Relaxed surfaces of Mg2HfSn2Se8 (P212121)

Miller indices refer to the conventional cell with roughly a = 10.9 Å, b = 11.1 Å, c = 11.1 Å. A slab's termination, or an adsorbate's site, needn't be the most stable one. Unless it was free, the lattice is the bulk crystal's, which may come from another functional.

A (001) slab (4 Hf, 8 Mg, 32 Se and 8 Sn atoms), relaxed in r2SCAN+rVV10:
52
Lattice="10.9427 0 0 0 11.0514 0 0 0 23.6241" pbc="T T F"
Se 3.918 4.113 7.339
Se 9.436 9.479 7.318
Se 6.937 7.015 7.399
Se 1.369 1.526 7.458
Se 9.717 4.274 7.568
Se 6.849 1.282 7.652
Se 1.308 6.811 7.704
Se 4.243 9.756 7.698
Mg 4.006 1.504 7.947
Hf 1.428 4.028 8.048
Sn 9.546 6.857 8.019
Sn 6.877 9.619 8.035
Mg 5.362 5.527 8.874
Mg 10.907 11.014 8.889
Hf 6.778 1.426 10.192
Mg 9.6 4.142 10.318
Sn 1.324 6.83 10.395
Sn 4.107 9.788 10.374
Se 9.458 1.413 10.482
Se 6.857 4.066 10.45
Se 1.426 9.581 10.533
Se 4.162 1.365 10.574
Se 1.403 4.132 10.558
Se 9.606 6.882 10.582
Se 4.033 7.019 10.581
Se 6.829 9.742 10.613
Se 1.337 1.356 13.042
Se 6.91 1.493 13.043
Se 4.114 4.216 13.012
Se 6.781 6.891 13.05
Se 9.516 4.055 13.091
Se 1.485 6.938 13.142
Se 9.54 9.657 13.066
Sn 9.619 1.304 13.229
Se 4.086 9.592 13.174
Sn 6.835 4.262 13.25
Mg 1.343 9.668 13.307
Hf 4.165 6.952 13.432
Mg 0.036 5.489 14.735
Mg 5.581 0.001 14.75
Sn 1.397 1.331 15.605
Sn 4.065 4.093 15.589
Hf 9.515 9.553 15.576
Mg 6.937 7.03 15.677
Se 9.635 1.286 15.92
Se 6.7 4.23 15.926
Se 4.094 6.808 15.972
Se 1.225 9.8 16.056
Se 4.006 1.489 16.225
Se 9.573 7.052 16.166
Se 1.507 3.954 16.306
Se 7.025 9.638 16.285

A (100) slab (4 Hf, 8 Mg, 32 Se and 8 Sn atoms), relaxed in r2SCAN+rVV10:
52
Lattice="11.0565 0 0 0 11.0514 0 0 0 23.4274" pbc="T T F"
Se 9.507 1.608 7.242
Se 4.072 7.253 7.194
Se 1.248 9.575 7.352
Se 4.35 1.089 7.475
Se 6.929 3.943 7.465
Se 1.253 4.257 7.629
Se 9.638 6.789 7.679
Se 7.3 9.85 7.659
Sn 9.583 4.147 7.948
Mg 1.396 6.964 7.854
Hf 6.958 1.306 8.036
Sn 3.698 9.661 8.015
Mg 10.93 0.106 8.836
Mg 5.462 5.7 8.766
Mg 4.207 1.394 10.245
Sn 1.379 4.231 10.264
Hf 9.854 6.891 10.281
Sn 6.933 9.745 10.276
Se 1.481 1.496 10.381
Se 4.075 4.135 10.368
Se 7.068 6.98 10.413
Se 6.967 1.386 10.531
Se 9.691 4.191 10.534
Se 1.366 6.919 10.507
Se 9.655 9.553 10.466
Se 4.25 9.704 10.507
Se 9.778 1.347 12.92
Se 6.894 4.132 12.92
Se 4.163 6.861 12.893
Se 1.439 9.666 12.896
Se 4.126 1.498 12.961
Se 1.539 4.071 13.015
Se 7.01 9.556 13.046
Hf 4.326 4.16 13.146
Se 9.604 6.916 13.059
Sn 1.405 1.307 13.151
Sn 6.907 6.82 13.163
Mg 9.736 9.657 13.182
Mg 5.401 10.945 14.591
Mg 10.99 5.352 14.661
Sn 9.226 1.39 15.413
Hf 1.43 9.745 15.392
Sn 4.054 6.904 15.479
Mg 6.925 4.088 15.573
Se 4.11 4.262 15.749
Se 1.772 1.202 15.768
Se 6.781 6.795 15.799
Se 1.4 7.108 15.963
Se 9.878 9.962 15.952
Se 6.776 1.476 16.076
Se 9.6 3.798 16.233
Se 3.979 9.444 16.185

A (011) slab (8 Hf, 16 Mg, 64 Se and 16 Sn atoms), relaxed in r2SCAN+rVV10 with the first 42 atoms held:
104
Lattice="10.9427 0 0 0 15.6326 0 0 0 30.7915" pbc="T T F"
Se 9.538 7.83 11.735
Hf 1.28 3.772 11.76
Hf 9.663 9.926 13.422
Se 6.876 1.805 13.528
Se 1.438 1.927 13.527
Mg 9.622 2.014 13.48
Sn 9.612 5.721 13.501
Se 1.368 5.825 13.518
Se 6.918 6.025 13.53
Sn 9.646 13.561 13.518
Se 6.938 13.857 13.503
Mg 5.459 3.927 13.582
Se 1.33 9.717 13.589
Se 6.949 9.666 13.591
Mg 5.484 11.747 13.578
Se 1.339 13.609 13.564
Se 9.496 0.01 15.332
Se 9.476 7.854 15.316
Sn 1.297 3.867 15.396
Se 9.604 3.913 15.443
Sn 1.331 11.666 15.371
Se 4.103 0.021 15.532
Se 9.574 11.683 15.475
Sn 6.802 0.039 15.637
Se 4.133 7.792 15.565
Sn 6.768 7.838 15.612
Se 4.005 3.851 15.691
Se 4.024 11.695 15.676
Se 1.478 2.039 17.417
Se 6.802 1.988 17.418
Mg 10.93 7.777 17.426
Se 6.81 13.729 17.443
Mg 0.013 15.59 17.43
Se 1.447 5.68 17.478
Se 6.84 5.88 17.489
Sn 4.14 5.984 17.506
Mg 4.151 9.69 17.528
Se 6.909 9.778 17.48
Se 1.405 9.899 17.48
Se 1.467 13.48 17.505
Sn 4.175 13.776 17.49
Hf 4.191 1.779 17.586
Se 9.261 0.088 7.217
Se 9.419 8.182 7.22
Se 4.794 8.316 7.322
Sn 1.441 11.765 7.617
Se 4.487 0.129 7.7
Se 4.183 11.932 7.752
Se 2.616 5.636 8.103
Sn 7.017 0.094 8.23
Sn 7.176 8.175 8.225
Mg 10.755 0.139 9.385
Mg 10.754 7.887 9.406
Hf 4.268 9.833 9.413
Se 1.575 9.803 9.489
Se 0.82 5.51 9.621
Se 6.937 5.942 9.591
Se 1.406 13.639 9.588
Sn 4.133 13.787 9.677
Se 1.482 2.031 9.779
Se 6.884 13.669 9.813
Mg 4.039 1.736 9.872
Se 6.833 2.101 9.866
Sn 4.385 6.064 9.867
Se 6.88 10.018 9.946
Se 4.004 3.993 11.426
Se 4.052 8.003 11.434
Se 4.048 11.689 11.432
Hf 6.777 0.112 11.511
Se 9.595 3.936 11.575
Mg 6.788 7.911 11.626
Mg 1.354 11.671 11.626
Se 9.562 11.703 11.569
Se 4.158 15.487 11.701
Se 9.474 15.596 11.664
Se 9.675 11.716 19.034
Se 9.468 3.872 19.12
Se 4.147 3.877 19.301
Se 9.424 7.715 19.428
Se 4.073 11.774 19.389
Se 4.089 15.613 19.428
Se 9.479 0.002 19.477
Mg 1.404 3.844 19.491
Se 4.088 7.757 19.469
Hf 6.682 7.984 19.474
Hf 1.416 11.73 19.601
Mg 6.824 15.599 19.595
Mg 6.765 11.762 19.695
Mg 6.712 3.83 19.829
Mg 9.377 9.834 20.86
Hf 9.519 2.179 21.02
Sn 9.708 13.328 21.044
Sn 9.519 5.597 21.096
Se 1.299 13.807 21.096
Se 1.165 1.869 21.27
Se 6.968 5.984 21.331
Se 6.815 9.739 21.284
Se 6.992 1.838 21.417
Se 1.132 5.863 21.36
Se 7.203 13.617 21.486
Se 1.013 10.104 21.68
Se 10.209 11.256 22.854
Sn 1.248 3.784 23.15
Se 9.479 3.785 23.137
